Relaxed structures from a DFT study of the basal ⟨a⟩ edge dislocation in Ru (P63/mmc)

They can include metastable forms and reference structures, such as a clean host or a free molecule. Learned potentials proposed many of the starting structures, and made any amorphous part.

A clean dipole's atoms and cell (Ru372), relaxed in PBEsol:
372
Lattice="41.9079 0 0 0.0617 25.5217 2.3305 0 0 4.6609" pbc="T T T"
Ru 7.345 5.615 0.529
Ru 10.073 5.597 0.543
Ru 15.715 1.232 0.742
Ru 1.662 1.259 0.743
Ru 4.467 1.397 0.712
Ru 10.114 1.441 0.682
Ru 12.915 1.374 0.708
Ru 7.258 1.453 0.678
Ru 13.21 5.548 0.715
Ru 4.182 5.564 0.712
Ru 26.878 0.649 0.799
Ru 29.645 0.616 0.802
Ru 32.434 0.7 0.801
Ru 24.079 0.784 0.792
Ru 35.228 0.837 0.788
Ru 21.29 0.931 0.779
Ru 38.008 0.975 0.776
Ru 18.507 1.08 0.764
Ru 40.785 1.115 0.763
Ru 26.935 4.902 0.777
Ru 29.651 4.882 0.778
Ru 32.368 4.931 0.777
Ru 24.213 4.991 0.775
Ru 35.092 5.037 0.775
Ru 21.487 5.121 0.772
Ru 37.814 5.167 0.772
Ru 18.758 5.262 0.766
Ru 40.541 5.301 0.766
Ru 1.385 5.433 0.757
Ru 16.003 5.404 0.755
Ru 8.692 3.507 1.368
Ru 11.563 3.529 1.406
Ru 5.828 3.56 1.409
Ru 22.766 2.95 1.545
Ru 36.538 2.998 1.545
Ru 20.001 3.094 1.535
Ru 39.297 3.135 1.535
Ru 17.227 3.243 1.516
Ru 0.159 3.276 1.516
Ru 2.959 3.42 1.48
Ru 14.424 3.398 1.479
Ru 28.307 7.013 1.546
Ru 30.997 7.026 1.546
Ru 25.618 7.065 1.545
Ru 33.685 7.1 1.546
Ru 22.933 7.172 1.547
Ru 36.37 7.218 1.549
Ru 25.697 11.321 1.537
Ru 28.333 11.259 1.531
Ru 30.971 11.272 1.532
Ru 23.068 11.447 1.547
Ru 33.607 11.362 1.541
Ru 28.357 15.491 1.487
Ru 30.931 15.519 1.493
Ru 25.78 15.577 1.516
Ru 33.506 15.645 1.526
Ru 23.206 15.748 1.536
Ru 36.094 15.805 1.542
Ru 20.61 15.911 1.55
Ru 25.529 2.822 1.554
Ru 28.278 2.752 1.56
Ru 31.022 2.772 1.558
Ru 33.778 2.867 1.552
Ru 20.255 7.308 1.551
Ru 39.046 7.351 1.553
Ru 17.598 7.453 1.562
Ru 41.701 7.489 1.564
Ru 2.411 7.644 1.597
Ru 14.98 7.616 1.596
Ru 36.234 11.496 1.55
Ru 20.451 11.598 1.558
Ru 38.854 11.642 1.561
Ru 17.84 11.754 1.574
Ru 41.469 11.789 1.575
Ru 2.169 11.939 1.595
Ru 15.234 11.914 1.594
Ru 12.627 12.048 1.614
Ru 4.78 12.063 1.615
Ru 7.399 12.122 1.632
Ru 10.009 12.116 1.632
Ru 38.703 15.952 1.552
Ru 17.992 16.062 1.558
Ru 41.333 16.092 1.56
Ru 2.068 16.223 1.566
Ru 15.356 16.2 1.565
Ru 4.723 16.324 1.571
Ru 12.704 16.311 1.571
Ru 7.384 16.379 1.575
Ru 10.045 16.374 1.575
Ru 4.953 7.841 1.672
Ru 12.434 7.824 1.673
Ru 7.441 7.879 1.756
Ru 9.944 7.874 1.759
Ru 8.792 5.573 2.883
Ru 5.856 1.433 3.019
Ru 11.526 1.414 3.019
Ru 8.685 1.452 3.011
Ru 5.619 5.62 3.003
Ru 11.702 5.59 2.989
Ru 28.431 17.613 2.962
Ru 30.854 17.61 3.005
Ru 25.919 17.717 3.019
Ru 28.271 0.619 3.133
Ru 31.038 0.642 3.13
Ru 25.481 0.712 3.13
Ru 33.835 0.768 3.124
Ru 22.684 0.858 3.116
Ru 36.619 0.906 3.113
Ru 19.898 1.005 3.102
Ru 39.396 1.045 3.101
Ru 0.267 1.187 3.083
Ru 17.113 1.155 3.084
Ru 3.061 1.331 3.059
Ru 14.315 1.309 3.059
Ru 25.575 4.94 3.107
Ru 28.292 4.884 3.108
Ru 31.008 4.897 3.108
Ru 33.729 4.978 3.107
Ru 22.85 5.054 3.104
Ru 36.452 5.101 3.104
Ru 20.122 5.191 3.1
Ru 39.178 5.234 3.1
Ru 17.387 5.333 3.092
Ru 41.909 5.367 3.093
Ru 2.779 5.497 3.07
Ru 14.616 5.475 3.068
Ru 28.321 9.134 3.089
Ru 30.984 9.148 3.09
Ru 25.659 9.191 3.091
Ru 33.645 9.227 3.093
Ru 23.006 9.303 3.095
Ru 20.367 9.446 3.103
Ru 36.296 9.35 3.098
Ru 38.936 9.49 3.105
Ru 17.744 9.6 3.115
Ru 41.56 9.636 3.117
Ru 2.252 9.794 3.139
Ru 15.145 9.767 3.138
Ru 28.342 13.385 3.058
Ru 30.962 13.406 3.06
Ru 25.727 13.457 3.067
Ru 33.574 13.504 3.07
Ru 23.123 13.598 3.078
Ru 36.179 13.649 3.083
Ru 20.519 13.754 3.093
Ru 38.789 13.797 3.097
Ru 17.909 13.91 3.107
Ru 41.406 13.943 3.109
Ru 2.122 14.085 3.122
Ru 15.29 14.061 3.12
Ru 4.756 14.197 3.135
Ru 10.025 14.249 3.144
Ru 12.661 14.182 3.134
Ru 7.392 14.253 3.144
Ru 33.364 17.79 3.054
Ru 23.375 17.907 3.074
Ru 35.945 17.959 3.087
Ru 20.754 18.06 3.094
Ru 38.58 18.096 3.099
Ru 18.102 18.201 3.103
Ru 41.243 18.229 3.103
Ru 15.432 18.331 3.105
Ru 2.008 18.351 3.106
Ru 4.691 18.446 3.107
Ru 12.751 18.433 3.107
Ru 7.378 18.498 3.108
Ru 10.066 18.494 3.108
Ru 23.907 22.134 3.141
Ru 35.507 22.18 3.129
Ru 21.12 22.279 3.117
Ru 38.281 22.319 3.111
Ru 18.356 22.424 3.103
Ru 41.035 22.454 3.1
Ru 1.874 22.583 3.09
Ru 15.604 22.56 3.09
Ru 4.619 22.684 3.079
Ru 7.363 22.74 3.071
Ru 10.109 22.733 3.072
Ru 12.856 22.668 3.079
Ru 4.835 9.947 3.183
Ru 12.563 9.93 3.181
Ru 7.419 10.003 3.225
Ru 9.981 10.001 3.224
Ru 29.725 21.843 3.217
Ru 26.745 21.976 3.177
Ru 32.698 22.049 3.157
Ru 7.243 3.536 3.705
Ru 10.154 3.507 3.711
Ru 1.552 3.348 3.832
Ru 15.832 3.319 3.831
Ru 4.377 3.493 3.782
Ru 13.003 3.482 3.778
Ru 27.072 15.526 3.824
Ru 29.646 15.488 3.818
Ru 32.224 15.564 3.845
Ru 3.196 24.745 3.836
Ru 14.294 24.722 3.837
Ru 5.966 24.835 3.819
Ru 11.523 24.819 3.818
Ru 8.742 24.867 3.808
Ru 26.906 2.778 3.888
Ru 29.65 2.75 3.891
Ru 32.398 2.812 3.886
Ru 24.149 2.882 3.88
Ru 35.158 2.931 3.879
Ru 21.384 3.022 3.871
Ru 37.917 3.067 3.871
Ru 18.615 3.168 3.857
Ru 40.68 3.205 3.858
Ru 26.962 7.031 3.876
Ru 29.651 7.012 3.876
Ru 24.275 7.113 3.877
Ru 32.341 7.056 3.876
Ru 21.592 7.237 3.879
Ru 35.028 7.156 3.878
Ru 37.709 7.284 3.88
Ru 18.923 7.379 3.886
Ru 40.377 7.42 3.887
Ru 16.281 7.531 3.905
Ru 1.111 7.561 3.907
Ru 27.014 11.278 3.863
Ru 29.652 11.256 3.861
Ru 32.29 11.31 3.867
Ru 24.381 11.377 3.872
Ru 34.921 11.427 3.876
Ru 21.759 11.52 3.883
Ru 37.545 11.569 3.886
Ru 19.144 11.676 3.896
Ru 40.162 11.716 3.898
Ru 16.536 11.834 3.913
Ru 0.866 11.864 3.915
Ru 3.474 12.007 3.936
Ru 13.931 11.987 3.935
Ru 24.498 15.662 3.858
Ru 34.799 15.726 3.865
Ru 21.912 15.832 3.874
Ru 37.397 15.88 3.879
Ru 19.304 15.987 3.885
Ru 40.016 16.023 3.886
Ru 16.676 16.134 3.892
Ru 0.745 16.16 3.893
Ru 3.394 16.278 3.899
Ru 11.375 16.35 3.904
Ru 14.031 16.26 3.899
Ru 6.053 16.358 3.904
Ru 8.714 16.381 3.907
Ru 31.534 19.902 3.946
Ru 25.087 19.982 3.923
Ru 34.303 20.029 3.9
Ru 22.317 20.114 3.889
Ru 37.062 20.154 3.887
Ru 19.593 20.254 3.88
Ru 39.781 20.285 3.878
Ru 0.586 20.413 3.873
Ru 16.874 20.388 3.874
Ru 3.3 20.525 3.869
Ru 14.16 20.507 3.869
Ru 6.013 20.601 3.866
Ru 8.729 20.625 3.864
Ru 11.445 20.592 3.866
Ru 28.304 23.989 3.928
Ru 31.126 24.037 3.905
Ru 25.454 24.135 3.897
Ru 33.985 24.198 3.894
Ru 22.642 24.292 3.885
Ru 36.777 24.339 3.88
Ru 19.853 24.442 3.869
Ru 39.557 24.479 3.868
Ru 0.422 24.618 3.853
Ru 17.071 24.589 3.854
Ru 3.696 7.738 3.963
Ru 13.692 7.715 3.959
Ru 6.09 12.099 3.954
Ru 8.703 12.119 3.967
Ru 11.316 12.092 3.953
Ru 27.856 19.825 4.002
Ru 8.689 7.827 4.102
Ru 6.216 7.893 4.057
Ru 11.18 7.889 4.055
Ru 27.156 17.617 5.336
Ru 29.579 17.612 5.292
Ru 32.092 17.703 5.349
Ru 29.652 9.132 5.42
Ru 24.331 9.241 5.423
Ru 26.99 9.154 5.42
Ru 32.316 9.181 5.421
Ru 34.972 9.285 5.425
Ru 21.685 9.372 5.429
Ru 37.618 9.419 5.431
Ru 19.054 9.521 5.438
Ru 40.25 9.562 5.44
Ru 27.034 13.413 5.391
Ru 29.653 13.383 5.389
Ru 32.269 13.445 5.397
Ru 24.424 13.52 5.401
Ru 34.876 13.577 5.408
Ru 21.821 13.675 5.415
Ru 37.483 13.723 5.422
Ru 19.214 13.832 5.43
Ru 40.097 13.87 5.434
Ru 0.809 14.015 5.446
Ru 16.6 13.986 5.444
Ru 24.647 17.808 5.385
Ru 34.636 17.885 5.404
Ru 22.066 17.986 5.418
Ru 37.257 18.029 5.425
Ru 19.431 18.131 5.43
Ru 39.909 18.163 5.433
Ru 0.67 18.292 5.435
Ru 16.768 18.268 5.435
Ru 3.35 18.403 5.437
Ru 14.093 18.386 5.437
Ru 6.034 18.477 5.438
Ru 8.722 18.503 5.439
Ru 11.408 18.469 5.439
Ru 36.898 22.25 5.45
Ru 19.735 22.352 5.439
Ru 39.659 22.387 5.436
Ru 0.501 22.521 5.425
Ru 16.979 22.494 5.427
Ru 3.247 22.639 5.414
Ru 14.23 22.619 5.415
Ru 5.99 22.718 5.405
Ru 8.737 22.744 5.401
Ru 11.483 22.707 5.405
Ru 0.955 9.713 5.457
Ru 16.442 9.681 5.455
Ru 3.543 9.878 5.487
Ru 13.855 9.856 5.487
Ru 6.128 9.988 5.539
Ru 11.271 9.98 5.538
Ru 3.438 14.147 5.459
Ru 13.976 14.128 5.458
Ru 6.074 14.229 5.471
Ru 11.343 14.22 5.471
Ru 8.709 14.258 5.476
Ru 28.296 21.846 5.547
Ru 31.275 21.967 5.508
Ru 25.322 22.063 5.486
Ru 34.112 22.114 5.473
Ru 22.512 22.204 5.458
Ru 8.7 9.998 5.561
Ru 7.35 24.856 6.141
Ru 10.136 24.85 6.141
Ru 23.71 20.049 6.229
Ru 35.697 20.088 6.221
Ru 20.952 20.185 6.216
Ru 38.42 20.219 6.212
Ru 18.231 20.322 6.207
Ru 41.138 20.35 6.206
Ru 1.943 20.473 6.202
Ru 15.517 20.451 6.202
Ru 4.656 20.569 6.198
Ru 7.371 20.62 6.195
Ru 10.087 20.616 6.195
Ru 12.803 20.555 6.198
Ru 26.903 24.045 6.234
Ru 32.574 24.122 6.229
Ru 24.043 24.216 6.223
Ru 35.384 24.269 6.218
Ru 21.247 24.367 6.207
Ru 38.169 24.409 6.204
Ru 18.462 24.516 6.193
Ru 40.943 24.549 6.191
Ru 1.809 24.685 6.176
Ru 15.682 24.66 6.176
Ru 4.58 24.797 6.16
Ru 12.909 24.778 6.159
Ru 30.158 19.821 6.335
Ru 26.479 19.911 6.275
Ru 32.926 19.967 6.255
Ru 29.725 23.987 6.259

A clean dipole's atoms and cell (Ru372), relaxed in PBEsol:
372
Lattice="41.8698 0 0 0.0729 25.5336 2.3305 0 0 4.6609" pbc="T T T"
Ru 10.195 5.564 0.556
Ru 13.09 5.583 0.644
Ru 4.475 1.299 0.738
Ru 15.732 1.31 0.733
Ru 7.271 1.409 0.697
Ru 10.098 1.437 0.686
Ru 12.942 1.407 0.692
Ru 4.201 5.469 0.748
Ru 16.029 5.478 0.739
Ru 7.033 5.598 0.689
Ru 26.879 0.748 0.824
Ru 29.655 0.683 0.842
Ru 32.442 0.687 0.841
Ru 35.215 0.754 0.821
Ru 24.103 0.863 0.806
Ru 37.99 0.871 0.803
Ru 21.32 1.006 0.785
Ru 40.769 1.01 0.784
Ru 1.68 1.153 0.764
Ru 18.533 1.156 0.762
Ru 29.698 4.918 0.789
Ru 32.417 4.921 0.789
Ru 26.98 4.972 0.786
Ru 35.134 4.979 0.786
Ru 24.262 5.071 0.781
Ru 37.851 5.079 0.781
Ru 21.538 5.198 0.775
Ru 40.572 5.205 0.776
Ru 1.43 5.337 0.768
Ru 18.804 5.336 0.767
Ru 8.657 3.52 1.384
Ru 11.561 3.495 1.384
Ru 14.412 3.483 1.448
Ru 31.074 15.545 1.425
Ru 28.507 15.556 1.444
Ru 0.193 3.172 1.537
Ru 20.032 3.171 1.535
Ru 2.971 3.316 1.511
Ru 17.247 3.322 1.504
Ru 5.791 3.464 1.462
Ru 31.063 7.034 1.546
Ru 25.689 7.138 1.548
Ru 28.374 7.061 1.546
Ru 33.751 7.067 1.547
Ru 36.436 7.146 1.549
Ru 28.439 11.311 1.515
Ru 31.071 11.281 1.51
Ru 33.705 11.318 1.517
Ru 25.808 11.397 1.528
Ru 36.337 11.407 1.53
Ru 23.185 11.534 1.545
Ru 38.961 11.543 1.546
Ru 33.646 15.563 1.452
Ru 25.925 15.667 1.495
Ru 36.229 15.685 1.504
Ru 23.344 15.842 1.53
Ru 38.816 15.852 1.533
Ru 20.738 16.001 1.55
Ru 28.303 2.824 1.578
Ru 31.053 2.794 1.582
Ru 33.802 2.827 1.577
Ru 25.553 2.906 1.567
Ru 36.549 2.913 1.567
Ru 22.798 3.029 1.553
Ru 39.302 3.035 1.553
Ru 23.01 7.252 1.551
Ru 39.115 7.26 1.551
Ru 20.347 7.387 1.559
Ru 41.783 7.391 1.558
Ru 2.555 7.531 1.575
Ru 17.711 7.537 1.582
Ru 5.146 7.704 1.626
Ru 15.134 7.729 1.64
Ru 20.574 11.688 1.563
Ru 41.576 11.69 1.562
Ru 2.315 11.84 1.582
Ru 17.97 11.846 1.584
Ru 4.919 11.986 1.604
Ru 15.367 11.995 1.607
Ru 7.532 12.087 1.623
Ru 10.144 12.114 1.638
Ru 12.754 12.092 1.626
Ru 41.428 16.002 1.55
Ru 2.189 16.142 1.561
Ru 18.112 16.146 1.562
Ru 4.834 16.263 1.569
Ru 7.492 16.349 1.575
Ru 15.468 16.27 1.57
Ru 10.152 16.378 1.579
Ru 12.812 16.353 1.576
Ru 7.665 7.88 1.719
Ru 12.627 7.881 1.736
Ru 10.139 7.822 1.774
Ru 8.71 5.599 2.883
Ru 11.457 5.584 2.877
Ru 28.591 17.653 2.92
Ru 31.079 17.714 2.884
Ru 33.554 17.656 2.939
Ru 8.671 1.433 3.015
Ru 11.526 1.43 3.018
Ru 14.333 1.371 3.042
Ru 14.618 5.549 3.044
Ru 28.466 13.442 3.031
Ru 31.075 13.421 3.019
Ru 33.688 13.449 3.035
Ru 26.084 17.804 3.016
Ru 36.073 17.833 3.032
Ru 25.492 0.802 3.146
Ru 36.601 0.808 3.144
Ru 22.712 0.933 3.126
Ru 39.379 0.94 3.124
Ru 0.289 1.081 3.105
Ru 19.927 1.081 3.104
Ru 3.075 1.226 3.083
Ru 17.134 1.233 3.079
Ru 5.88 1.368 3.052
Ru 28.339 4.939 3.119
Ru 31.058 4.912 3.12
Ru 33.775 4.943 3.118
Ru 25.62 5.018 3.114
Ru 36.493 5.025 3.114
Ru 22.901 5.132 3.109
Ru 39.21 5.14 3.109
Ru 0.064 5.27 3.103
Ru 20.176 5.266 3.102
Ru 2.81 5.404 3.093
Ru 17.419 5.406 3.088
Ru 5.599 5.538 3.053
Ru 28.408 9.181 3.082
Ru 31.068 9.157 3.079
Ru 33.728 9.187 3.082
Ru 25.751 9.264 3.088
Ru 36.386 9.273 3.088
Ru 23.107 9.387 3.096
Ru 39.031 9.395 3.096
Ru 20.481 9.532 3.108
Ru 41.661 9.534 3.107
Ru 2.404 9.684 3.124
Ru 17.875 9.691 3.127
Ru 25.852 13.538 3.05
Ru 36.3 13.55 3.054
Ru 23.249 13.687 3.073
Ru 38.905 13.697 3.076
Ru 20.645 13.845 3.094
Ru 41.513 13.847 3.096
Ru 2.258 13.993 3.112
Ru 18.034 13.999 3.113
Ru 4.882 14.129 3.127
Ru 15.412 14.137 3.129
Ru 7.515 14.218 3.141
Ru 12.78 14.223 3.142
Ru 10.148 14.254 3.147
Ru 23.508 17.995 3.075
Ru 38.664 18.005 3.083
Ru 20.872 18.146 3.098
Ru 41.307 18.145 3.1
Ru 2.104 18.277 3.106
Ru 18.209 18.282 3.107
Ru 4.783 18.39 3.109
Ru 15.531 18.396 3.109
Ru 7.469 18.469 3.111
Ru 10.157 18.501 3.112
Ru 12.846 18.473 3.111
Ru 38.25 22.221 3.147
Ru 21.188 22.362 3.123
Ru 41.028 22.364 3.12
Ru 1.918 22.501 3.105
Ru 18.422 22.505 3.105
Ru 4.671 22.623 3.091
Ru 15.667 22.628 3.09
Ru 7.419 22.708 3.08
Ru 10.168 22.741 3.076
Ru 12.917 22.711 3.08
Ru 28.267 0.711 3.166
Ru 31.051 0.672 3.174
Ru 33.828 0.712 3.162
Ru 4.99 9.851 3.154
Ru 15.293 9.866 3.162
Ru 7.573 9.973 3.205
Ru 10.145 9.991 3.232
Ru 12.712 9.979 3.213
Ru 26.81 22.051 3.211
Ru 35.429 22.072 3.196
Ru 23.974 22.211 3.154
Ru 29.66 22.04 3.274
Ru 32.564 22.016 3.273
Ru 10.096 3.494 3.705
Ru 12.972 3.518 3.737
Ru 4.376 3.389 3.821
Ru 15.837 3.401 3.811
Ru 7.236 3.537 3.752
Ru 29.756 11.287 3.842
Ru 32.387 11.29 3.843
Ru 29.796 15.542 3.76
Ru 32.357 15.54 3.764
Ru 27.217 15.599 3.799
Ru 34.939 15.61 3.81
Ru 24.638 15.755 3.846
Ru 6.006 24.782 3.836
Ru 8.778 24.848 3.817
Ru 14.342 24.786 3.834
Ru 11.565 24.852 3.816
Ru 29.679 2.801 3.911
Ru 32.427 2.803 3.911
Ru 26.928 2.859 3.904
Ru 35.175 2.865 3.903
Ru 24.177 2.963 3.891
Ru 37.925 2.971 3.891
Ru 21.417 3.098 3.875
Ru 40.681 3.103 3.876
Ru 1.579 3.244 3.856
Ru 18.643 3.246 3.852
Ru 29.718 7.04 3.877
Ru 32.407 7.043 3.877
Ru 27.031 7.095 3.878
Ru 35.094 7.101 3.878
Ru 24.349 7.191 3.88
Ru 37.777 7.199 3.881
Ru 21.676 7.318 3.885
Ru 40.451 7.324 3.884
Ru 1.237 7.459 3.895
Ru 19.025 7.46 3.898
Ru 3.858 7.611 3.925
Ru 16.415 7.626 3.935
Ru 27.123 11.347 3.851
Ru 35.022 11.353 3.853
Ru 24.495 11.461 3.867
Ru 37.651 11.472 3.868
Ru 21.879 11.611 3.884
Ru 40.27 11.616 3.884
Ru 1.011 11.764 3.902
Ru 19.271 11.766 3.904
Ru 3.617 11.915 3.923
Ru 16.669 11.924 3.927
Ru 6.223 12.045 3.944
Ru 14.063 12.052 3.947
Ru 37.519 15.771 3.851
Ru 22.045 15.923 3.871
Ru 40.119 15.929 3.873
Ru 0.871 16.073 3.887
Ru 19.427 16.075 3.887
Ru 3.509 16.206 3.896
Ru 16.792 16.212 3.897
Ru 6.162 16.312 3.903
Ru 14.141 16.317 3.904
Ru 8.822 16.372 3.907
Ru 11.482 16.373 3.908
Ru 25.193 20.055 3.919
Ru 37.02 20.066 3.91
Ru 22.417 20.197 3.891
Ru 39.79 20.199 3.89
Ru 0.648 20.332 3.882
Ru 19.682 20.335 3.882
Ru 3.369 20.457 3.876
Ru 16.958 20.462 3.876
Ru 6.086 20.557 3.872
Ru 8.803 20.614 3.869
Ru 11.522 20.617 3.869
Ru 14.24 20.562 3.872
Ru 25.489 24.224 3.925
Ru 36.746 24.237 3.92
Ru 22.688 24.377 3.896
Ru 39.541 24.383 3.894
Ru 0.451 24.526 3.873
Ru 19.901 24.527 3.873
Ru 3.231 24.665 3.854
Ru 17.118 24.67 3.852
Ru 6.407 7.811 3.996
Ru 13.88 7.832 4.016
Ru 8.84 12.113 3.963
Ru 11.448 12.113 3.966
Ru 34.187 19.938 3.968
Ru 28.135 19.952 4.016
Ru 28.278 24.128 3.966
Ru 31.124 24.099 3.972
Ru 33.95 24.127 3.96
Ru 8.898 7.878 4.086
Ru 11.396 7.857 4.094
Ru 31.027 19.972 4.101
Ru 29.822 17.678 5.224
Ru 32.32 17.658 5.233
Ru 27.337 17.701 5.301
Ru 34.812 17.725 5.323
Ru 27.079 9.217 5.415
Ru 29.738 9.161 5.411
Ru 32.398 9.163 5.411
Ru 35.057 9.224 5.416
Ru 24.427 9.321 5.422
Ru 37.71 9.33 5.423
Ru 21.792 9.458 5.432
Ru 40.348 9.464 5.432
Ru 1.101 9.608 5.445
Ru 19.174 9.61 5.447
Ru 29.771 13.422 5.353
Ru 32.379 13.423 5.356
Ru 27.156 13.482 5.371
Ru 34.996 13.49 5.374
Ru 24.55 13.609 5.392
Ru 37.603 13.621 5.395
Ru 21.948 13.767 5.415
Ru 40.208 13.772 5.417
Ru 0.95 13.92 5.434
Ru 19.34 13.922 5.434
Ru 24.803 17.907 5.383
Ru 37.361 17.925 5.394
Ru 22.194 18.073 5.421
Ru 39.983 18.077 5.424
Ru 0.768 18.212 5.434
Ru 19.544 18.215 5.434
Ru 3.443 18.337 5.438
Ru 16.871 18.342 5.439
Ru 6.126 18.435 5.441
Ru 14.189 18.439 5.441
Ru 8.813 18.492 5.442
Ru 11.502 18.495 5.442
Ru 0.54 22.433 5.442
Ru 19.803 22.435 5.444
Ru 3.296 22.565 5.428
Ru 17.044 22.57 5.428
Ru 6.045 22.671 5.416
Ru 8.794 22.732 5.408
Ru 11.542 22.734 5.407
Ru 14.293 22.675 5.415
Ru 3.7 9.765 5.467
Ru 16.581 9.778 5.472
Ru 6.28 9.926 5.509
Ru 14.001 9.934 5.519
Ru 3.568 14.064 5.45
Ru 16.724 14.072 5.452
Ru 6.197 14.183 5.465
Ru 8.832 14.245 5.476
Ru 11.463 14.248 5.477
Ru 14.097 14.187 5.467
Ru 25.384 22.133 5.509
Ru 36.845 22.147 5.498
Ru 22.577 22.287 5.467
Ru 39.641 22.293 5.462
Ru 8.862 9.995 5.555
Ru 11.423 9.993 5.559
Ru 28.249 22.017 5.583
Ru 31.125 22.042 5.614
Ru 33.984 21.999 5.567
Ru 10.17 24.863 6.144
Ru 23.802 20.127 6.231
Ru 38.41 20.133 6.225
Ru 21.045 20.267 6.217
Ru 41.156 20.266 6.216
Ru 2.01 20.396 6.209
Ru 18.319 20.401 6.21
Ru 4.727 20.511 6.205
Ru 15.6 20.516 6.204
Ru 7.445 20.592 6.201
Ru 10.163 20.623 6.199
Ru 12.881 20.596 6.2
Ru 24.086 24.3 6.24
Ru 38.145 24.31 6.236
Ru 21.294 24.452 6.215
Ru 40.932 24.455 6.214
Ru 1.841 24.597 6.194
Ru 18.508 24.601 6.193
Ru 4.62 24.728 6.175
Ru 15.729 24.732 6.173
Ru 7.393 24.824 6.157
Ru 12.954 24.824 6.153
Ru 26.603 19.985 6.275
Ru 35.621 19.998 6.265
Ru 29.695 24.105 6.301
Ru 32.549 24.103 6.303
Ru 26.888 24.163 6.277
Ru 35.341 24.168 6.267
Ru 32.511 19.936 6.436
Ru 29.764 19.951 6.442
